Relaxed structures: amorphous B64N36 at 2.437 g/cm³

A learned potential made each cell by melting and quenching, and DFT then relaxed it at 0 K.

A cell of the glass, at a fixed density (B64N36), relaxed in r2SCAN+rVV10:
100
Lattice="9.3408 0 0 0 9.3408 0 0 0 9.3408" pbc="T T T"
N 3.909 4.389 0.019
N 5.531 6.716 0.027
B 4.572 9.113 0.101
B 0.287 5.763 0.233
B 4.153 7.241 0.174
N 6.192 9.016 0.246
B 5.771 5.365 0.535
N 1.789 8.285 0.51
B 2.601 2.053 0.904
B 3.237 8.491 1.075
B 3.818 0.854 1.338
N 8.656 2.22 1.256
B 3.854 4.901 1.413
B 8.185 7.156 1.391
B 0.859 4.876 1.594
B 0.817 8.28 1.564
B 6.88 8.648 1.586
N 5.175 5.177 1.852
B 8.006 1.227 2.027
B 1.861 3.233 2.018
B 8.528 8.841 2.099
B 0.092 3.281 2.192
N 4.915 0.979 2.417
B 2.507 4.896 2.357
N 7.867 6.268 2.493
B 2.959 8.204 2.634
N 6.107 8.045 2.661
B 5.748 2.009 2.805
B 8.971 5.274 2.842
B 1.252 6.076 2.888
N 1.484 7.886 2.888
N 7.258 1.655 3.232
B 5.581 4.808 3.181
B 6.659 6.796 3.154
N 5.824 3.384 3.303
B 5.251 9.074 3.344
B 1.239 2.57 3.613
N 8.694 9.054 3.616
B 2.65 3.621 3.701
B 0.798 9.144 3.663
B 7.117 3.045 3.772
N 3.758 8.583 3.813
N 1.664 0.967 3.891
B 9.153 3.8 4.021
B 2.258 5.316 4.05
N 5.973 5.855 4.107
B 3.057 0.65 4.286
B 0.519 5.432 4.342
B 7.634 0.604 4.356
N 6.055 0.112 4.665
N 7.926 3.589 4.796
B 3.849 7.443 4.834
B 3.713 2.951 4.872
B 1.357 3.936 4.88
N 2.85 6.401 4.902
N 3.932 1.499 5.079
B 6.498 6.057 5.46
B 5.221 0.921 5.599
N 0.369 6.412 5.552
N 8.111 1.249 5.684
B 1.856 7.002 5.703
N 7.176 7.341 5.68
B 7.599 2.581 5.765
B 8.566 7.526 5.836
N 4.206 3.922 5.883
B 6.004 8.385 5.892
N 4.583 7.773 6.008
B 5.57 4.004 6.298
N 6.382 2.8 6.46
B 1.602 4.105 6.649
N 6.28 5.221 6.609
N 2.201 8.085 6.634
N 9.143 8.63 6.579
B 8.495 0.538 6.847
B 3.265 4.585 6.753
B 0.534 5.59 6.874
B 3.614 8.307 6.95
B 5.648 0.2 7.178
B 5.782 1.836 7.323
B 0.914 8.09 7.325
B 0.244 4.092 7.81
B 1.607 2.743 7.937
B 6.981 5.077 7.871
N 4.25 9.302 7.911
B 8.656 5.439 8.152
B 0.367 6.762 8.187
N 8.15 0.902 8.321
N 4.924 2.318 8.339
N 0.228 2.786 8.297
B 3.445 5.22 8.286
B 6.824 0.365 8.411
B 3.824 1.356 8.618
N 2.463 1.912 8.776
N 3.09 6.55 8.819
B 5.072 3.609 8.886
N 6.346 4.349 8.985
B 8.233 6.829 9.041
B 1.761 7.041 9.095
B 8.775 1.943 9.157
B 6.655 7.547 9.224

A cell of the glass, at a fixed density (B64N36), relaxed in r2SCAN+rVV10:
100
Lattice="9.3408 0 0 0 9.3408 0 0 0 9.3408" pbc="T T T"
N 5.288 8.866 0.063
B 1.86 4.344 0.168
N 8.189 3.191 0.509
N 0.924 1.516 0.62
N 7.687 7.148 0.62
B 4.562 7.773 0.611
N 3.22 0.718 0.731
B 8.539 8.363 0.716
B 4.673 0.654 0.778
B 2.439 1.969 0.763
B 4.653 5.351 0.784
B 3.446 4.161 1.019
B 2.239 5.37 1.365
B 0.799 4.499 1.533
N 5.866 5.504 1.513
N 8.565 0.002 1.733
N 5.307 1.55 1.698
B 6.858 6.599 1.653
B 8.598 3.928 1.765
B 2.983 9.163 1.834
B 0.48 0.739 1.88
N 3.993 8.076 1.909
N 3.028 2.824 2.064
B 4.471 2.648 2.183
N 2.218 6.485 2.263
B 6.113 4.466 2.465
B 6.246 1.087 2.698
B 0.468 3.179 2.848
B 1.339 5.513 2.778
B 3.347 7.183 2.82
B 7.651 0.185 2.883
N 7.53 4.427 2.865
N 5.198 3.592 3.031
B 1.781 9.249 3.046
N 7.139 6.887 3.083
B 2.098 2.926 3.319
B 0.881 1.536 3.458
B 8.179 3.194 3.521
B 6.845 8.204 3.622
B 7.634 5.707 3.679
B 7.488 1.694 3.831
B 1.345 4.386 3.964
B 2.337 0.948 4.177
N 5.922 1.51 4.177
B 5.199 2.818 4.245
B 8.619 0.561 4.384
B 3.582 6.898 4.45
B 1.464 8.207 4.49
B 9.047 4.103 4.736
N 5.969 8.373 4.763
N 8.294 5.444 4.91
B 5.437 0.348 4.993
B 8.866 2.089 5.001
B 2.555 3.713 4.984
N 4.652 6.23 5.186
N 2.401 7.279 5.164
B 9.275 8.597 5.184
B 4.095 3.227 5.383
N 2.775 0.886 5.48
B 1.11 4.376 5.619
B 5.634 7.152 5.599
B 8.926 6.381 5.795
B 4.14 0.626 6.028
B 4.321 5.126 6.127
N 8.562 7.778 6.135
N 0.824 5.723 6.346
B 2.146 6.537 6.412
B 1.956 1.476 6.587
B 0.2 2.235 6.567
B 1.728 3.141 6.576
N 4.35 2.472 6.69
N 6.38 6.949 6.847
B 7.327 8.104 6.847
N 5.496 4.593 6.892
N 3.163 5.521 7.076
B 5.55 3.189 7.199
N 4.172 9.108 7.245
N 6.813 0.047 7.407
B 6.411 5.585 7.383
B 3.13 2.702 7.498
N 1.805 0.504 7.649
B 7.403 1.355 7.729
B 2.807 8.851 7.721
B 2.264 4.321 7.822
B 0.839 5.285 7.779
N 6.684 2.637 7.916
N 8.909 1.617 7.952
N 2.266 7.467 7.969
B 5.407 9.07 7.966
B 3.347 6.44 8.232
N 7.311 5.086 8.419
B 0.699 0.546 8.603
N 0.159 6.187 8.63
B 0.894 7.43 8.601
B 7.367 3.682 8.729
B 2.982 3.294 9
B 8.147 6.127 9.042
N 0.217 8.566 9.032
N 4.314 6.485 9.246
B 9.113 2.263 9.337

A cell of the glass, at a fixed density (B64N36), relaxed in r2SCAN+rVV10:
100
Lattice="9.3408 0 0 0 9.3408 0 0 0 9.3408" pbc="T T T"
B 1.865 4.657 0.118
N 0.372 4.943 0.085
B 2.982 8.062 0.089
B 4.812 1.52 0.202
B 6.576 3.21 0.315
B 2.387 6.531 0.43
B 7.519 1.849 0.505
N 5.044 2.988 0.577
B 0.687 6.385 0.666
N 8.96 2.5 0.791
N 2.565 3.507 0.785
N 7.299 4.469 0.932
B 4.574 8.539 0.914
N 5.308 0.486 1.02
B 8.896 4.108 1.086
B 5.26 6.625 1.126
N 0.226 9.296 1.132
B 6.755 0.521 1.258
B 0.378 1.455 1.402
N 8.963 6.898 1.498
B 8.537 8.256 1.606
B 3.184 7.714 1.789
B 4.795 3.331 2.018
N 1.612 1.436 2.057
B 2.406 2.695 2.063
N 7.284 8.776 2.081
B 1.509 9.328 2.05
B 6.694 4.891 2.279
B 4.8 7.496 2.253
N 0.083 4.546 2.413
N 5.403 4.401 2.658
N 2.064 8.202 2.667
N 3.845 2.538 2.796
B 8.818 6.018 2.765
B 6.147 8.233 2.946
B 1.044 4.007 3.208
N 7.398 5.721 3.16
B 4.592 1.592 3.748
B 2.894 3.325 3.73
B 1.548 7.394 3.732
B 4.726 4.999 3.836
N 0.185 6.879 3.85
N 3.311 4.717 4.043
N 5.969 1.84 4.204
N 6.046 8.725 4.294
N 3.835 0.548 4.365
B 6.882 5.858 4.491
B 6.723 0.652 4.569
B 4.579 8.662 4.629
N 0.953 4.416 4.703
B 2.243 5.425 4.67
N 2.382 2.452 4.836
N 5.51 5.71 4.762
B 2.726 1.076 5.087
B 6.114 3.067 5.129
B 8.971 6.984 5.112
B 2.569 7.146 5.067
N 3.982 7.534 5.193
N 8.051 0.649 5.252
B 8.562 1.976 5.382
B 1.309 3.121 5.399
B 7.756 3.419 5.44
N 7.86 6.172 5.576
B 8.904 4.792 5.67
B 1.584 8.311 5.809
B 4.786 6.439 5.859
N 1.949 0.343 6.092
N 0.186 7.94 6.136
B 8.354 8.896 6.218
N 0.428 2.328 6.315
B 5 3.176 6.332
B 2.144 6.164 6.441
B 6.687 2.811 6.806
B 1.056 1.129 6.926
B 0.735 5.292 6.876
N 5.739 6.958 6.946
B 8.508 3.024 6.982
B 3.685 5.577 7.021
B 7.259 6.713 6.981
B 6.011 8.429 7.044
N 7.417 8.329 7.057
B 0.799 6.957 7.266
B 4.181 2.364 7.431
B 2.256 4.696 7.383
B 3.799 3.939 7.538
B 4.719 9.213 7.826
N 7.75 5.871 8.135
B 4.841 6.691 8.15
N 0.505 0.87 8.21
B 7.379 2.494 8.194
B 9.121 5.516 8.187
N 4.289 1.206 8.252
N 4.263 8.075 8.615
B 8.864 1.926 8.682
B 3.279 5.325 8.659
B 1.445 7.581 8.716
B 0.774 9.069 9.066
B 6.922 5.492 9.202
B 3.778 3.688 9.299
N 5.609 6.048 9.294

A cell of the glass, at a fixed density (B64N36), relaxed in r2SCAN+rVV10:
100
Lattice="9.3408 0 0 0 9.3408 0 0 0 9.3408" pbc="T T T"
B 7.018 0.663 0.334
B 8.775 0.241 0.356
B 3.802 1.246 0.459
B 6.932 2.457 0.579
B 4.277 5.77 0.705
B 3.652 8.105 0.66
B 9.035 2.91 0.884
B 8.944 7.847 0.859
N 3.251 0.038 1.134
B 7.497 7.008 1.051
B 3.354 3.215 1.216
B 5.459 3.262 1.274
N 0.792 3.748 1.287
B 7.44 5.266 1.275
N 4.365 4.469 1.421
B 7.287 8.674 1.394
N 4.182 7.003 1.474
N 4.424 2.189 1.589
B 9.324 1.318 1.731
B 8.785 6.318 1.861
B 1.872 2.978 1.958
B 6.974 3.677 1.951
B 0.314 4.844 2.036
N 1.441 1.549 2.202
B 7.858 2.237 2.172
B 0.647 7.897 2.32
B 2.467 0.374 2.456
B 4.675 7.033 2.869
N 7.387 8.868 2.934
B 4.724 4.526 2.958
N 1.706 8.508 3.029
B 8.306 0.836 3.123
B 4.462 1.968 3.195
N 9.062 6.987 3.235
B 5.916 9.218 3.236
N 5.717 1.213 3.331
N 0.718 4.789 3.445
B 6.911 1.969 3.606
B 1.799 2.098 3.64
N 4.956 5.801 3.585
N 4.939 8.232 3.619
N 3.186 1.265 3.761
B 8.088 7.893 3.82
N 4.755 3.381 3.864
B 0.68 6.106 3.946
B 1.686 3.833 3.967
N 8.865 0.865 4.524
B 1.885 8.118 4.472
N 1.67 6.692 4.73
B 5.854 3.522 4.815
B 0.688 1.59 4.883
N 6.858 2.524 4.981
B 5.296 5.864 5.017
N 2.445 4.349 5.146
B 4.823 8.25 5.08
B 3.34 0.747 5.269
N 7.939 8.032 5.254
N 2.309 8.947 5.549
B 8.183 0.095 5.581
B 2.385 5.766 5.577
N 6.061 4.725 5.692
N 4.945 6.997 5.779
N 4.634 0.119 5.876
B 3.195 3.403 5.934
B 7.592 5.251 6.135
B 7.623 6.912 6.11
N 2.92 1.992 6.31
B 7.017 2.016 6.296
B 1.394 1.71 6.41
N 7.687 0.782 6.748
B 2.245 8.414 6.945
N 8.48 4.448 7.019
N 4.046 3.764 7.166
B 5.54 4.216 7.176
B 2.507 6.382 7.219
B 5.077 7.155 7.28
B 4.525 9.196 7.324
N 6.472 2.85 7.437
B 0.513 4.863 7.495
N 1.014 6.196 7.545
B 3.72 2.281 7.732
B 2.974 4.713 7.741
B 6.82 7.079 7.664
N 0.985 8.562 7.708
N 0.959 1.66 7.796
B 7.811 3.476 7.878
N 1.663 4.042 7.883
B 0.324 7.33 7.997
B 3.564 7.835 8.03
B 7.594 0.308 8.143
B 5.652 5.694 8.182
B 0.502 0.41 8.335
N 4.655 1.139 8.301
B 1.698 2.712 8.444
B 3.913 6.184 8.377
B 6.032 1.764 8.576
B 8.146 7.286 8.712
N 2.954 2.462 9.135
N 8.129 3.028 9.135
B 6.978 5.983 9.147

A cell of the glass, at a fixed density (B64N36), relaxed in r2SCAN+rVV10:
100
Lattice="9.3408 0 0 0 9.3408 0 0 0 9.3408" pbc="T T T"
B 8.692 0.85 0.014
B 2.785 3.297 0.105
B 0.757 7.824 0.349
N 6.071 9.112 0.291
B 1.805 1.038 0.352
N 3.761 4.256 0.472
B 4.562 8.775 0.457
B 3.849 7.116 0.648
N 1.9 8.912 0.568
N 2.876 1.97 0.663
B 5.526 6.65 0.814
B 0.104 5.51 0.899
N 0.983 6.633 1.159
N 8.304 0.361 1.333
B 4.885 3.886 1.323
B 4.038 1.614 1.438
B 6.942 0 1.512
B 6.009 5.095 1.595
N 4.055 0.163 1.729
N 0.209 4.278 1.713
N 5.059 2.543 1.845
B 2.62 8.87 1.991
B 2.066 6.402 2.088
N 3.131 7.389 2.141
B 8.792 1.442 2.237
B 8.225 3.854 2.162
N 7.316 4.991 2.219
N 7.763 2.515 2.428
B 5.771 6.71 2.574
B 1.296 4.059 2.663
N 6.325 0.09 2.805
B 6.248 2.553 2.79
B 4.906 9.037 2.836
B 1.112 1.493 2.935
N 2.198 5.207 2.869
B 7.313 6.179 3.058
B 4.336 7.369 3.133
N 2.011 0.318 3.164
N 1.554 2.829 3.394
B 3.283 5.164 3.8
B 4.859 5.912 3.863
B 6.889 9.022 4.045
N 6.007 3.104 4.134
N 8.234 6.376 4.175
B 2.872 0.253 4.408
B 5.047 4.232 4.433
B 4.422 8.648 4.437
N 8.261 8.969 4.45
B 2.391 2.965 4.61
N 3.42 4.032 4.682
B 8.818 7.619 4.699
B 3.957 6.931 4.821
B 7.24 2.947 4.947
B 8.578 5.248 5.014
N 8.304 3.802 5.062
N 5.846 8.891 5.071
N 2.914 1.562 5.223
B 8.641 0.644 5.375
B 5.229 5.607 5.62
N 0.556 7.573 5.606
B 3.178 8.217 5.55
N 7.434 1.618 5.825
N 0.644 0.704 5.921
B 6.126 0.802 5.905
B 1.568 1.756 5.921
N 1.489 3.207 5.988
B 4.038 4.315 6.008
N 0.135 5.286 6.12
B 1.384 8.688 6.055
B 4.057 1.778 6.165
B 0.023 3.8 6.202
B 0.961 6.39 6.29
B 5.981 8.597 6.632
N 4.309 3.074 6.719
B 6.326 5.984 6.935
B 4.973 0.754 7.12
B 2.232 3.932 7.137
N 2.166 6.522 7.081
B 2.518 8.002 7.221
B 7.997 1.975 7.25
B 3.042 5.454 7.258
B 4.174 8.553 7.305
N 8.89 3.034 7.435
B 4.764 5.739 7.531
B 7.106 7.524 7.516
B 5.472 7.329 7.657
B 5.281 3.08 7.815
N 5.414 1.738 8.229
B 5.965 4.611 8.201
N 7.745 1.056 8.326
B 0.581 2.737 8.403
N 1.783 3.515 8.42
B 7.38 5.237 8.595
B 6.407 0.892 8.725
B 8.492 7.264 8.745
B 3.167 8.356 8.879
N 8.54 5.8 9.113
B 6.429 7.65 9.132
N 0.586 1.545 9.188
B 4.024 5.575 9.176
